Relaxed structures: F-43m GaSb(110) on P-3m1 CaMg2N2(0001)

4 cells of GaSb(110) on 10 of CaMg2N2(0001), with [001] along [1-100]; the film is strained by +1.9% and −0.1% in the plane and −0.2% along its normal. The learned potential PET-MAD placed the film on the substrate, for up to three pairs of terminations. DFT then relaxed up to 6 Å on each side of the interface, with the rest of the substrate held and the rest of the film rigid, and the same atoms of each slab alone.

The interface (30 Ca, 44 Ga, 60 Mg, 60 N and 44 Sb atoms), relaxed in r2SCAN+rVV10:
238
Lattice="0 6.1023 0 -17.6157 0 0 0 0 56" pbc="T T F"
Mg -15.854 1.019 7.473
Mg -12.331 1.019 7.473
Mg -8.808 1.019 7.473
Mg -5.285 1.019 7.473
Mg -1.761 1.019 7.473
Mg -14.092 4.07 7.473
Mg -10.569 4.07 7.473
Mg -7.046 4.07 7.473
Mg -3.523 4.07 7.473
Mg 0 4.07 7.473
N -14.092 2.035 8.065
N -10.569 2.035 8.065
N -7.046 2.035 8.065
N -3.522 2.035 8.065
N 0.001 2.035 8.065
N -15.853 5.086 8.065
N -12.33 5.086 8.065
N -8.807 5.086 8.065
N -5.284 5.086 8.065
N -1.761 5.086 8.065
Ca -17.609 0.004 9.667
Ca -14.086 0.004 9.667
Ca -10.563 0.004 9.667
Ca -7.04 0.004 9.667
Ca -3.517 0.004 9.667
Ca -15.847 3.055 9.667
Ca -12.324 3.055 9.667
Ca -8.801 3.055 9.667
Ca -5.278 3.055 9.667
Ca -1.755 3.055 9.667
N -15.853 1.017 11.293
N -12.33 1.017 11.293
N -8.807 1.017 11.293
N -5.284 1.017 11.293
N -1.761 1.017 11.293
N -14.092 4.068 11.293
N -10.568 4.068 11.293
N -7.045 4.068 11.293
N -3.522 4.068 11.293
N 0.001 4.068 11.293
Mg -14.092 2.034 11.838
Mg -10.569 2.034 11.838
Mg -7.046 2.034 11.838
Mg -3.522 2.034 11.838
Mg 0.001 2.034 11.838
Mg -15.853 5.085 11.838
Mg -12.33 5.085 11.838
Mg -8.807 5.085 11.838
Mg -5.284 5.085 11.838
Mg -1.761 5.085 11.838
Mg -15.854 1.017 13.527
Mg -12.331 1.017 13.527
Mg -8.808 1.017 13.527
Mg -5.285 1.017 13.527
Mg -1.762 1.017 13.527
Mg -14.093 4.068 13.527
Mg -10.569 4.068 13.527
Mg -7.046 4.068 13.527
Mg -3.523 4.068 13.527
Mg 0 4.068 13.527
N -14.093 2.034 14.085
N -10.569 2.034 14.085
N -7.046 2.034 14.085
N -3.523 2.034 14.085
N 0 2.034 14.085
N -15.854 5.085 14.085
N -12.331 5.085 14.085
N -8.808 5.085 14.085
N -5.285 5.085 14.085
N -1.762 5.085 14.085
Ca -14.093 0 15.702
Ca -10.569 0 15.702
Ca -7.046 0 15.702
Ca -3.523 0 15.702
Ca 0 0 15.702
Ca -15.854 3.051 15.702
Ca -12.331 3.051 15.702
Ca -8.808 3.051 15.702
Ca -5.285 3.051 15.702
Ca -1.762 3.051 15.702
N -15.854 1.017 17.318
N -12.331 1.017 17.318
N -8.808 1.017 17.318
N -5.285 1.017 17.318
N -1.762 1.017 17.318
N -14.093 4.068 17.318
N -10.569 4.068 17.318
N -7.046 4.068 17.318
N -3.523 4.068 17.318
N 0 4.068 17.318
Mg -14.093 2.034 17.877
Mg -10.569 2.034 17.877
Mg -7.046 2.034 17.877
Mg -3.523 2.034 17.877
Mg 0 2.034 17.877
Mg -15.854 5.085 17.877
Mg -12.331 5.085 17.877
Mg -8.808 5.085 17.877
Mg -5.285 5.085 17.877
Mg -1.762 5.085 17.877
Mg -15.854 1.016 19.598
Mg -12.307 1.025 19.562
Mg -8.804 1.017 19.58
Mg -5.288 1.017 19.58
Mg -1.785 1.025 19.562
Mg -14.081 4.052 19.562
Mg -10.566 4.07 19.58
Mg -7.046 4.071 19.578
Mg -3.527 4.07 19.58
Mg -0.011 4.052 19.562
N -17.613 2.018 20.149
N -14.095 2.018 20.149
N -10.573 2.037 20.12
N -7.046 2.036 20.121
N -3.52 2.037 20.12
N -15.854 5.084 20.147
N -12.345 5.092 20.123
N -8.813 5.087 20.125
N -5.28 5.087 20.125
N -1.748 5.092 20.123
Ca -8.801 3.054 21.749
Ca -5.292 3.054 21.749
Ca -15.855 3.219 21.716
Ca -13.943 6.04 21.698
Ca -0.151 6.041 21.699
Ca -12.317 3.043 21.758
Ca -1.777 3.043 21.757
Ca -10.529 6.076 21.79
Ca -7.046 6.079 21.782
Ca -3.564 6.076 21.79
N -17.569 4.091 23.217
N -14.14 4.091 23.216
N -8.81 0.995 23.336
N -5.283 0.995 23.335
N -10.605 4.061 23.262
N -7.047 4.053 23.27
N -3.489 4.061 23.262
N -12.35 1.006 23.355
N -1.744 1.006 23.353
Mg -7.046 2.036 23.945
Mg -10.551 2.043 23.957
Mg -3.543 2.043 23.956
Mg -12.355 5.048 24.027
Mg -8.812 5.043 23.999
Mg -5.282 5.043 23.999
Mg -1.74 5.048 24.028
Mg -13.979 2.109 24.081
Mg -0.117 2.109 24.08
Mg -15.854 5.016 24.139
N -15.856 1.071 24.513
Ga -15.861 1.731 26.298
Sb -9.222 3.418 26.596
Sb -4.897 3.414 26.595
Sb -13.631 3.548 26.644
Sb -0.49 3.541 26.643
Ga -11.497 2.172 27.234
Ga -2.625 2.169 27.24
Ga -7.061 2.111 27.342
Sb -15.869 0.348 28.719
Sb -11.499 0.179 28.929
Sb -2.622 0.173 28.93
Ga -13.762 4.835 28.936
Ga -9.306 4.76 28.914
Ga -4.816 4.757 28.912
Ga -0.358 4.831 28.932
Sb -7.061 0.108 28.976
Ga -15.869 1.739 31.01
Ga -11.484 1.764 31.073
Ga -7.061 1.757 31.081
Ga -2.639 1.762 31.073
Sb -9.273 3.249 31.08
Sb -4.85 3.248 31.08
Sb -13.687 3.276 31.072
Sb -0.436 3.275 31.072
Sb -15.869 0.213 33.22
Sb -11.465 0.213 33.22
Sb -7.061 0.213 33.22
Sb -2.657 0.213 33.22
Ga -13.667 4.807 33.22
Ga -9.263 4.807 33.22
Ga -4.859 4.807 33.22
Ga -0.455 4.807 33.22
Ga -15.869 1.756 35.375
Ga -11.465 1.756 35.375
Ga -7.061 1.756 35.375
Ga -2.657 1.756 35.375
Sb -13.667 3.264 35.375
Sb -9.263 3.264 35.375
Sb -4.859 3.264 35.375
Sb -0.455 3.264 35.375
Sb -15.869 0.213 37.53
Sb -11.465 0.213 37.53
Sb -7.061 0.213 37.53
Sb -2.657 0.213 37.53
Ga -13.667 4.807 37.53
Ga -9.263 4.807 37.53
Ga -4.859 4.807 37.53
Ga -0.455 4.807 37.53
Ga -15.869 1.756 39.686
Ga -11.465 1.756 39.686
Ga -7.061 1.756 39.686
Ga -2.657 1.756 39.686
Sb -13.667 3.264 39.686
Sb -9.263 3.264 39.686
Sb -4.859 3.264 39.686
Sb -0.455 3.264 39.686
Sb -15.869 0.213 41.841
Sb -11.465 0.213 41.841
Sb -7.061 0.213 41.841
Sb -2.657 0.213 41.841
Ga -13.667 4.807 41.841
Ga -9.263 4.807 41.841
Ga -4.859 4.807 41.841
Ga -0.455 4.807 41.841
Ga -15.866 1.77 43.983
Ga -11.462 1.77 43.983
Ga -7.058 1.77 43.983
Ga -2.654 1.77 43.983
Sb -13.664 3.288 44.014
Sb -9.26 3.288 44.014
Sb -4.856 3.288 44.014
Sb -0.452 3.288 44.014
Sb -15.866 0.195 46.122
Sb -11.462 0.195 46.122
Sb -7.058 0.195 46.122
Sb -2.654 0.195 46.122
Ga -13.663 4.781 46.239
Ga -9.259 4.781 46.239
Ga -4.855 4.781 46.239
Ga -0.451 4.781 46.239
Ga -15.876 2.21 47.801
Ga -11.473 2.21 47.801
Ga -7.069 2.21 47.801
Ga -2.665 2.21 47.801
Sb -13.672 3.47 48.565
Sb -9.268 3.47 48.565
Sb -4.864 3.47 48.565
Sb -0.46 3.47 48.565

The strained slab of F-43m GaSb(110) alone (44 Ga and 44 Sb atoms), relaxed in r2SCAN+rVV10:
88
Lattice="0 6.1023 0 -17.6157 0 0 0 0 35.84" pbc="T T F"
Sb -13.682 3.468 6.886
Sb -9.278 3.469 6.886
Sb -4.874 3.468 6.885
Sb -0.471 3.469 6.886
Ga -15.888 2.207 7.647
Ga -11.482 2.207 7.647
Ga -7.079 2.208 7.647
Ga -2.675 2.207 7.647
Ga -13.673 4.777 9.211
Ga -9.268 4.778 9.211
Ga -4.864 4.776 9.211
Ga -0.46 4.778 9.211
Sb -15.875 0.193 9.325
Sb -11.472 0.192 9.325
Sb -7.066 0.192 9.325
Sb -2.664 0.192 9.325
Sb -13.674 3.281 11.436
Sb -9.27 3.281 11.436
Sb -4.865 3.28 11.437
Sb -0.464 3.281 11.436
Ga -15.876 1.764 11.468
Ga -11.472 1.763 11.468
Ga -7.068 1.763 11.467
Ga -2.664 1.763 11.467
Sb -15.879 0.208 13.61
Sb -11.475 0.208 13.61
Sb -7.071 0.208 13.61
Sb -2.667 0.208 13.61
Ga -13.677 4.802 13.61
Ga -9.273 4.802 13.61
Ga -4.869 4.802 13.61
Ga -0.465 4.802 13.61
Ga -15.879 1.751 15.765
Ga -11.475 1.751 15.765
Ga -7.071 1.751 15.765
Ga -2.667 1.751 15.765
Sb -13.677 3.259 15.765
Sb -9.273 3.259 15.765
Sb -4.869 3.259 15.765
Sb -0.465 3.259 15.765
Sb -15.879 0.208 17.921
Sb -11.475 0.208 17.921
Sb -7.071 0.208 17.921
Sb -2.667 0.208 17.921
Ga -13.677 4.802 17.921
Ga -9.273 4.802 17.921
Ga -4.869 4.802 17.921
Ga -0.465 4.802 17.921
Ga -15.879 1.751 20.076
Ga -11.475 1.751 20.076
Ga -7.071 1.751 20.076
Ga -2.667 1.751 20.076
Sb -13.677 3.259 20.076
Sb -9.273 3.259 20.076
Sb -4.869 3.259 20.076
Sb -0.465 3.259 20.076
Sb -15.879 0.208 22.231
Sb -11.475 0.208 22.231
Sb -7.071 0.208 22.231
Sb -2.667 0.208 22.231
Ga -13.677 4.802 22.231
Ga -9.273 4.802 22.231
Ga -4.869 4.802 22.231
Ga -0.465 4.802 22.231
Ga -15.876 1.766 24.373
Ga -11.472 1.766 24.373
Ga -7.068 1.766 24.373
Ga -2.664 1.766 24.373
Sb -13.674 3.283 24.404
Sb -9.27 3.283 24.404
Sb -4.866 3.283 24.404
Sb -0.462 3.283 24.404
Sb -15.876 0.19 26.512
Sb -11.472 0.19 26.512
Sb -7.068 0.19 26.512
Sb -2.664 0.19 26.512
Ga -13.672 4.776 26.629
Ga -9.268 4.776 26.629
Ga -4.865 4.776 26.629
Ga -0.461 4.776 26.629
Ga -15.886 2.205 28.191
Ga -11.482 2.205 28.191
Ga -7.078 2.205 28.191
Ga -2.674 2.205 28.191
Sb -13.682 3.465 28.955
Sb -9.278 3.465 28.955
Sb -4.874 3.465 28.955
Sb -0.47 3.465 28.955
